Relaxed crystal structures

Sc2NbO5 (Pmmn), relaxed in r2SCAN:
{"group": "Pmmn", "origin": 2, "cell": {"a": 3.129, "b": 18.739, "c": 6.102}, "sites": [["Sc", "4e", 0.25, 0.1686, 0.0786], ["Sc", "4e", 0.25, 0.6711, 0.4128], ["Nb", "4e", 0.25, 0.0171, 0.7524], ["O", "2a", 0.25, 0.25, 0.5358], ["O", "2b", 0.25, 0.75, 0.0554], ["O", "4e", 0.25, 0.044, 0.1089], ["O", "4e", 0.25, 0.1274, 0.7726], ["O", "4e", 0.25, 0.549, 0.4557], ["O", "4e", 0.25, 0.6557, 0.7308]]}

Sc2NbO5 (C2/m), relaxed in r2SCAN:
{"group": "C2/m", "cell": {"a": 10.287, "b": 3.827, "c": 10.713, "beta": 86.41}, "sites": [["Nb", "4i", 0.1198, 0, 0.9448], ["Sc", "4i", 0.1332, 0, 0.559], ["Sc", "4i", 0.1978, 0, 0.261], ["O", "4i", 0.7767, 0, 0.2329], ["O", "4i", 0.0506, 0, 0.1285], ["O", "4i", 0.0544, 0, 0.3872], ["O", "4i", 0.326, 0, 0.0487], ["O", "4i", 0.3044, 0, 0.4198]]}

Sc2NbO5 (P21/c), relaxed in r2SCAN:
{"group": "P2_1/c", "cell": {"a": 12.93, "b": 5.214, "c": 5.661, "beta": 77.7}, "sites": [["Nb", "4e", 0.09, -0.0146, 0.0809], ["Sc", "4e", 0.2805, 0.0059, 0.3565], ["Sc", "4e", 0.4119, 0.507, 0.348], ["O", "4e", 0.0548, 0.2969, 0.3082], ["O", "4e", 0.1411, 0.8054, 0.3771], ["O", "4e", 0.2487, 0.357, 0.5166], ["O", "4e", 0.3491, 0.8032, 0.5968], ["O", "4e", 0.4363, 0.3494, 0.6904]]}

Sc2NbO5 (P1), relaxed in r2SCAN:
{"group": "P1", "cell": {"a": 5.884, "b": 6.177, "c": 7.307, "alpha": 109.94, "beta": 109.6, "gamma": 51.78}, "sites": [["Nb", "1a", 0.038, 0.978, 0.013], ["Nb", "1a", 0.5974, 0.6512, 0.2101], ["Sc", "1a", -0.0054, 0.0049, 0.5053], ["Sc", "1a", 0.3552, 0.3839, 0.2776], ["Sc", "1a", 0.3864, 0.3414, 0.769], ["Sc", "1a", 0.653, 0.6291, 0.7312], ["O", "1a", 0.8259, 0.1867, 0.2414], ["O", "1a", 0.2052, 0.816, 0.7646], ["O", "1a", 0.7507, 0.4169, 0.9591], ["O", "1a", 0.2536, 0.5742, 0.0482], ["O", "1a", 0.5749, 0.2832, 0.5541], ["O", "1a", 0.4333, 0.7285, 0.4369], ["O", "1a", 0.3745, 0.0339, 0.1529], ["O", "1a", 0.685, 0.9573, 0.8416], ["O", "1a", 0.9456, 0.6737, 0.3426], ["O", "1a", 0.0442, 0.3253, 0.6537]]}

Sc2NbO5 (P-1), relaxed in r2SCAN:
{"group": "P-1", "cell": {"a": 7.999, "b": 5.263, "c": 5.778, "alpha": 91.9, "beta": 58.44, "gamma": 71.06}, "sites": [["Nb", "2i", 0.1672, 0.913, 0.0188], ["Sc", "2i", 0.557, 0.7207, 0.0976], ["Sc", "2i", 0.8045, 0.5911, 0.4656], ["O", "2i", 0.8761, 0.8919, 0.26], ["O", "2i", 0.1184, 0.262, 0.2402], ["O", "2i", 0.2878, 0.6506, 0.2242], ["O", "2i", 0.5024, 0.122, 0.2124], ["O", "2i", 0.7122, 0.455, 0.2372]]}

Sc2NbO5 (Cmcm), relaxed in r2SCAN:
{"group": "Cmcm", "cell": {"a": 3.942, "b": 10.383, "c": 10.295}, "sites": [["Nb", "4c", 0, 0.1861, 0.25], ["Sc", "8f", 0, 0.1397, 0.5616], ["O", "4c", 0, 0.7565, 0.25], ["O", "8f", 0, 0.0463, 0.1197], ["O", "8f", 0, 0.3021, 0.0776]]}

Sc2NbO5 (P21/c), relaxed in r2SCAN:
{"group": "P2_1/c", "cell": {"a": 12.575, "b": 5.249, "c": 5.651, "beta": 89.28}, "sites": [["Nb", "4e", 0.0908, -0.014, 0.1333], ["Sc", "4e", 0.2796, -0.0001, 0.7569], ["Sc", "4e", 0.4123, 0.5033, 0.6988], ["O", "4e", 0.0436, 0.2601, 0.3435], ["O", "4e", 0.1459, 0.7842, 0.8576], ["O", "4e", 0.2476, 0.3491, 0.6072], ["O", "4e", 0.3523, 0.802, 0.4829], ["O", "4e", 0.4352, 0.3526, 0.3408]]}

Sc2NbO5 (P21/c), relaxed in r2SCAN:
{"group": "P2_1/c", "cell": {"a": 26.072, "b": 5.179, "c": 5.655, "beta": 78.14}, "sites": [["Nb", "4e", 0.0516, 0.0192, 0.1217], ["Nb", "4e", 0.1416, 0.9849, 0.2754], ["Sc", "4e", 0.2366, 0.0049, 0.5518], ["Sc", "4e", 0.302, 0.5066, 0.5467], ["Sc", "4e", 0.3895, 0.4971, 0.8518], ["Sc", "4e", 0.4561, 1.0013, 0.8479], ["O", "4e", 0.0209, 0.194, 0.8195], ["O", "4e", 0.0716, 0.7108, 0.8777], ["O", "4e", 0.1235, 0.2947, 0.5046], ["O", "4e", 0.1676, 0.8052, 0.5676], ["O", "4e", 0.2205, 0.356, 0.7135], ["O", "4e", 0.2707, 0.8038, 0.7941], ["O", "4e", 0.3144, 0.3501, 0.8884], ["O", "4e", 0.377, 0.6476, 0.5096], ["O", "4e", 0.4228, 0.1966, 0.5999], ["O", "4e", 0.469, 0.6468, 0.6897]]}

Sc2NbO5 (Pnnm), relaxed in r2SCAN:
{"group": "Pnnm", "cell": {"a": 10.229, "b": 10.588, "c": 3.847}, "sites": [["Nb", "4g", 0.1221, 0.9605, 0], ["Sc", "4g", 0.1258, 0.5788, 0], ["Sc", "4g", 0.202, 0.2645, 0], ["O", "4g", 0.7806, 0.2297, 0], ["O", "4g", 0.0482, 0.1367, 0], ["O", "4g", 0.0644, 0.3953, 0], ["O", "4g", 0.299, 0.0795, 0], ["O", "4g", 0.3356, 0.4461, 0]]}

Sc2NbO5 (C2/m), relaxed in r2SCAN:
{"group": "C2/m", "cell": {"a": 10.589, "b": 3.945, "c": 9.511, "beta": 89.31}, "sites": [["Sc", "4i", 0.1368, 0, 0.048], ["Sc", "4i", 0.7714, 0, 0.2662], ["Nb", "4i", 0.043, 0, 0.3662], ["O", "4i", 0.6893, 0, 0.0637], ["O", "4i", 0.2184, 0, 0.2529], ["O", "4i", 0.5698, 0, 0.3502], ["O", "4i", 0.9535, 0, 0.1551], ["O", "4i", 0.8647, 0, 0.4493]]}

Sc2NbO5 (C2/m), relaxed in r2SCAN:
{"group": "C2/m", "cell": {"a": 10.588, "b": 3.972, "c": 9.651, "beta": 90.66}, "sites": [["Sc", "4i", 0.1373, 0, 0.0447], ["Sc", "4i", 0.7711, 0, 0.2632], ["Nb", "4i", 0.0505, 0, 0.3603], ["O", "4i", 0.6906, 0, 0.0625], ["O", "4i", 0.2202, 0, 0.2497], ["O", "4i", 0.5834, 0, 0.3501], ["O", "4i", 0.9568, 0, 0.1518], ["O", "4i", 0.8779, 0, 0.4382]]}

Sc2NbO5 (Pnnm), no spin, relaxed in r2SCAN:
{"group": "Pnnm", "cell": {"a": 10.229, "b": 10.588, "c": 3.847}, "sites": [["Sc", "4g", 0.1258, 0.0788, 0], ["Sc", "4g", 0.202, 0.7645, 0], ["Nb", "4g", 0.1221, 0.4605, 0], ["O", "4g", 0.0483, 0.6367, 0], ["O", "4g", 0.0644, 0.8953, 0], ["O", "4g", 0.2194, 0.2702, 0], ["O", "4g", 0.299, 0.5795, 0], ["O", "4g", 0.3357, 0.9461, 0]]}

Sc2NbO5 (P21/c), relaxed in r2SCAN:
{"group": "P2_1/c", "cell": {"a": 5.447, "b": 10.618, "c": 7.714, "beta": 110.57}, "sites": [["Nb", "4e", 0.2422, 0.95, 0.0593], ["Sc", "4e", 0.2575, 0.9328, 0.5662], ["Sc", "4e", 0.4033, 0.2605, 0.1025], ["O", "4e", 0.5574, 0.2505, 0.8903], ["O", "4e", 0.1119, 0.1304, 0.0295], ["O", "4e", 0.1152, 0.1122, 0.5266], ["O", "4e", 0.6354, 0.0663, 0.1472], ["O", "4e", 0.6379, 0.0632, 0.6723]]}

Sc2NbO5 (P1), relaxed in r2SCAN:
{"group": "P1", "cell": {"a": 8.075, "b": 5.21, "c": 5.626, "alpha": 91.74, "beta": 59.36, "gamma": 71.22}, "sites": [["Nb", "1a", 0.016, 0.992, 0], ["Nb", "1a", 0.3491, 0.8294, 0.0486], ["Sc", "1a", 0.6437, 0.1841, 0.9118], ["Sc", "1a", -0.017, 0.5004, 0.5242], ["Sc", "1a", 0.3738, 0.3218, 0.5532], ["Sc", "1a", 0.6392, 0.6845, 0.3947], ["O", "1a", 0.9067, 0.35, 0.2601], ["O", "1a", 0.0862, 0.7637, 0.2588], ["O", "1a", 0.3118, 0.1703, 0.2503], ["O", "1a", 0.483, 0.5592, 0.2425], ["O", "1a", 0.6893, 0.0118, 0.2281], ["O", "1a", 0.0895, 0.6374, 0.7563], ["O", "1a", 0.9121, 0.2206, 0.7696], ["O", "1a", 0.6777, 0.8066, 0.7307], ["O", "1a", 0.4952, 0.4593, 0.746], ["O", "1a", 0.318, -0.0072, 0.7356]]}

Sc2NbO5 (P21/c), relaxed in r2SCAN:
{"group": "P2_1/n", "cell": {"a": 10.874, "b": 10.503, "c": 7.302, "beta": 112.3}, "sites": [["Nb", "4e", 0.7598, 0.1088, 0.0099], ["Nb", "4e", 0.8678, 0.8905, 0.2126], ["Sc", "4e", 0.742, 0.6211, -0.0034], ["Sc", "4e", 0.8923, 0.3702, 0.2289], ["Sc", "4e", 0.597, 0.8679, 0.7579], ["Sc", "4e", 0.631, 0.3605, 0.7767], ["O", "4e", 0.822, 0.7949, 0.9598], ["O", "4e", 0.8339, 0.286, 0.9461], ["O", "4e", 0.6599, 0.9489, 0.047], ["O", "4e", 0.6727, 0.4451, 0.0613], ["O", "4e", 0.9542, 0.0486, 0.1658], ["O", "4e", 0.9271, 0.5431, 0.1417], ["O", "4e", 0.5496, 0.6939, 0.8347], ["O", "4e", 0.5772, 0.1918, 0.8469], ["O", "4e", 0.7434, 0.7108, 0.2576], ["O", "4e", 0.7546, 0.0231, 0.7632]]}

Sc2NbO5 (P1), relaxed in r2SCAN:
{"group": "P1", "cell": {"a": 25.886, "b": 9.257, "c": 5.715, "alpha": 94.74, "beta": 78.83, "gamma": 37.76}, "sites": [["Nb", "1a", 0.046, 0.019, 0.13], ["Nb", "1a", 0.9456, 0.9853, 0.9042], ["Nb", "1a", 0.9171, 0.4467, 0.8076], ["Nb", "1a", 0.8037, 0.4582, 0.6003], ["Nb", "1a", 0.1454, 0.9959, 0.2962], ["Nb", "1a", 0.858, -0.036, 0.732], ["Nb", "1a", 0.9935, 0.4891, 0.997], ["Nb", "1a", 0.7159, 0.4389, 0.4318], ["Sc", "1a", 0.2379, -0.002, 0.5759], ["Sc", "1a", 0.7614, -0.046, 0.4913], ["Sc", "1a", 0.0867, 0.5083, 0.26], ["Sc", "1a", 0.6133, 0.4619, 0.1771], ["Sc", "1a", 0.3047, -0.0149, 0.0699], ["Sc", "1a", 0.697, -0.0334, 0.9979], ["Sc", "1a", 0.156, 0.4882, 0.759], ["Sc", "1a", 0.5471, 0.4727, 0.6829], ["Sc", "1a", 0.3969, -0.0241, 0.3731], ["Sc", "1a", 0.6011, -0.0082, 0.6873], ["Sc", "1a", 0.2484, 0.4659, 0.0727], ["Sc", "1a", 0.4545, 0.4835, 0.3768], ["Sc", "1a", 0.4637, -0.0341, 0.8637], ["Sc", "1a", 0.5525, -0.0417, 0.1824], ["Sc", "1a", 0.2975, 0.5069, 0.5786], ["Sc", "1a", 0.3906, 0.4874, 0.8812], ["O", "1a", 0.9718, 0.1575, 0.8928], ["O", "1a", 0.033, 0.8135, 0.0999], ["O", "1a", 0.9322, 0.2876, 0.4473], ["O", "1a", 0.7961, 0.5991, 0.9322], ["O", "1a", 0.1261, 0.8241, 0.3352], ["O", "1a", 0.8668, 0.1681, 0.7018], ["O", "1a", 0.8727, 0.651, 0.1634], ["O", "1a", 0.8372, 0.2812, 0.245], ["O", "1a", 0.0705, 0.1911, 0.0942], ["O", "1a", 0.9344, 0.7964, 0.9577], ["O", "1a", 0.0394, 0.2923, 0.6318], ["O", "1a", 0.6726, 0.6648, 0.7883], ["O", "1a", 0.2217, 0.8225, 0.5128], ["O", "1a", 0.7703, 0.1612, 0.5355], ["O", "1a", 0.9605, 0.6852, 0.3958], ["O", "1a", 0.7425, 0.2628, 0.0668], ["O", "1a", 0.1789, 0.148, 0.2893], ["O", "1a", 0.8299, 0.7902, 0.7458], ["O", "1a", 0.1181, 0.3508, 0.8756], ["O", "1a", 0.584, 0.6116, 0.5695], ["O", "1a", 0.3324, 0.787, 0.7419], ["O", "1a", 0.6682, 0.1616, 0.3237], ["O", "1a", 0.0621, 0.6889, 0.5992], ["O", "1a", 0.6381, 0.2595, 0.8575], ["O", "1a", 0.2751, 0.1357, 0.466], ["O", "1a", 0.7309, 0.7947, 0.5866], ["O", "1a", 0.2126, 0.3368, 0.045], ["O", "1a", 0.4878, 0.6253, 0.3989], ["O", "1a", 0.4259, 0.8325, 0.9728], ["O", "1a", 0.5775, 0.1196, 0.087], ["O", "1a", 0.1737, 0.6663, 0.8234], ["O", "1a", 0.5132, 0.3351, 0.6627], ["O", "1a", 0.3654, 0.1835, 0.7068], ["O", "1a", 0.6362, 0.7649, 0.3716], ["O", "1a", 0.3358, 0.2832, 0.25], ["O", "1a", 0.3656, 0.6842, 0.2002], ["O", "1a", 0.5224, 0.8111, 0.1465], ["O", "1a", 0.4844, 0.135, 0.9085], ["O", "1a", 0.2657, 0.6624, 0.984], ["O", "1a", 0.4258, 0.3246, 0.4803]]}

Sc2NbO5 (P21), no spin, relaxed in r2SCAN:
{"group": "P2_1", "cell": {"a": 5.637, "b": 10.17, "c": 7.754, "beta": 109.9}, "sites": [["Nb", "2a", 0.2756, 0.958, 0.8183], ["Nb", "2a", 0.371, 0.2289, 0.8423], ["Sc", "2a", 0.7175, 0.0494, 0.6673], ["Sc", "2a", 0.2578, 0.9277, 0.315], ["Sc", "2a", 0.725, 0.0563, 0.1843], ["Sc", "2a", 0.3519, 0.2393, 0.3374], ["O", "2a", 0.5053, 0.2438, 0.6355], ["O", "2a", 0.4808, 0.2392, 0.1099], ["O", "2a", 0.0682, 0.122, 0.7303], ["O", "2a", 0.9229, 0.8789, 0.7242], ["O", "2a", 0.0837, 0.1043, 0.2841], ["O", "2a", 0.8838, 0.8719, 0.2199], ["O", "2a", 0.6432, 0.0637, 0.9052], ["O", "2a", 0.3854, 0.9176, 0.6072], ["O", "2a", 0.5786, 0.0629, 0.3907], ["O", "2a", 0.3593, 0.9196, 0.0767]]}

Sc2NbO5 (Pbcn), relaxed in r2SCAN:
{"group": "Pbcn", "cell": {"a": 10.589, "b": 7.727, "c": 10.191}, "sites": [["Nb", "8d", 0.9484, 0.8797, 0.3707], ["Sc", "8d", 0.9342, 0.377, 0.3802], ["Sc", "8d", 0.2613, 0.8704, 0.4513], ["O", "8d", 0.2505, 0.6217, 0.5292], ["O", "8d", 0.1286, 0.8531, 0.3065], ["O", "8d", 0.1132, 0.3772, 0.3061], ["O", "8d", 0.066, 0.8862, 0.5684], ["O", "8d", 0.0637, 0.362, 0.5662]]}

Sc2NbO5 (P-1), relaxed in r2SCAN:
{"group": "P-1", "cell": {"a": 6.189, "b": 7.825, "c": 11.818, "alpha": 76.66, "beta": 81.36, "gamma": 81.98}, "sites": [["Sc", "2i", 0.0359, 0.0177, 0.2495], ["Sc", "2i", 0.138, 0.7945, 0.513], ["Sc", "2i", 0.1443, 0.7785, 0.0167], ["Sc", "2i", 0.1648, 0.5891, 0.2956], ["Sc", "2i", 0.2128, 0.5784, 0.7939], ["Sc", "2i", 0.3281, 0.363, 0.0963], ["Nb", "2i", 0.3268, 0.3625, 0.564], ["Nb", "2i", 0.4274, 0.1583, 0.3816], ["Nb", "2i", 0.4525, 0.0992, 0.8592], ["O", "2i", 0.0333, 0.2408, 0.1216], ["O", "2i", 0.0502, 0.2225, 0.6208], ["O", "2i", 0.0603, 0.559, 0.1414], ["O", "2i", 0.0976, 0.5543, 0.6312], ["O", "2i", 0.1338, 0.0684, 0.4071], ["O", "2i", 0.1556, 0.0365, 0.9006], ["O", "2i", 0.2285, 0.8252, 0.1783], ["O", "2i", 0.25, 0.8352, 0.673], ["O", "2i", 0.3335, 0.5715, 0.9455], ["O", "2i", 0.3423, 0.5881, 0.4364], ["O", "2i", 0.3638, 0.3051, 0.7544], ["O", "2i", 0.401, 0.0791, 0.2214], ["O", "2i", 0.4057, 0.3902, 0.2591], ["O", "2i", 0.494, 0.8732, 0.4535], ["O", "2i", 0.4915, 0.1675, 1.0007]]}

Sc2SnO5 (P-1), no spin, relaxed in r2SCAN:
{"group": "P-1", "cell": {"a": 6.191, "b": 7.911, "c": 12.134, "alpha": 74.23, "beta": 81.41, "gamma": 82.13}, "sites": [["Sc", "2i", 0.0385, 0.0087, 0.2422], ["Sc", "2i", 0.1294, 0.7986, 0.5146], ["Sc", "2i", 0.142, 0.7811, 0.0147], ["Sc", "2i", 0.1845, 0.5816, 0.2901], ["Sc", "2i", 0.1982, 0.5848, 0.7987], ["Sc", "2i", 0.3338, 0.3616, 0.0962], ["Sn", "2i", 0.3239, 0.368, 0.5906], ["Sn", "2i", 0.4515, 0.1231, 0.3681], ["Sn", "2i", 0.4523, 0.101, 0.8691], ["O", "2i", 0.0419, 0.239, 0.1184], ["O", "2i", 0.0465, 0.2323, 0.6199], ["O", "2i", 0.0723, 0.5534, 0.1405], ["O", "2i", 0.0855, 0.5637, 0.6355], ["O", "2i", 0.1403, 0.0669, 0.4163], ["O", "2i", 0.1421, 0.0404, 0.8971], ["O", "2i", 0.232, 0.8184, 0.1726], ["O", "2i", 0.2288, 0.8459, 0.677], ["O", "2i", 0.3319, 0.5693, 0.9433], ["O", "2i", 0.3386, 0.5632, 0.4392], ["O", "2i", 0.3695, 0.3346, 0.7568], ["O", "2i", 0.3933, 0.0499, 0.2324], ["O", "2i", 0.402, 0.3716, 0.2643], ["O", "2i", 0.5009, 0.841, 0.4718], ["O", "2i", 0.4959, 0.1657, 1.0128]]}

Sc2SnO5 (Pbcn), no spin, relaxed in r2SCAN:
{"group": "Pbcn", "cell": {"a": 10.433, "b": 7.9, "c": 10.349}, "sites": [["Sn", "8d", 0.936, 0.8743, 0.39], ["Sc", "8d", 0.9371, 0.3779, 0.3835], ["Sc", "8d", 0.2549, 0.8749, 0.4384], ["O", "8d", 0.2544, 0.6244, 0.5175], ["O", "8d", 0.1139, 0.8751, 0.2985], ["O", "8d", 0.1159, 0.3771, 0.2995], ["O", "8d", 0.068, 0.8767, 0.5541], ["O", "8d", 0.0716, 0.3729, 0.5576]]}
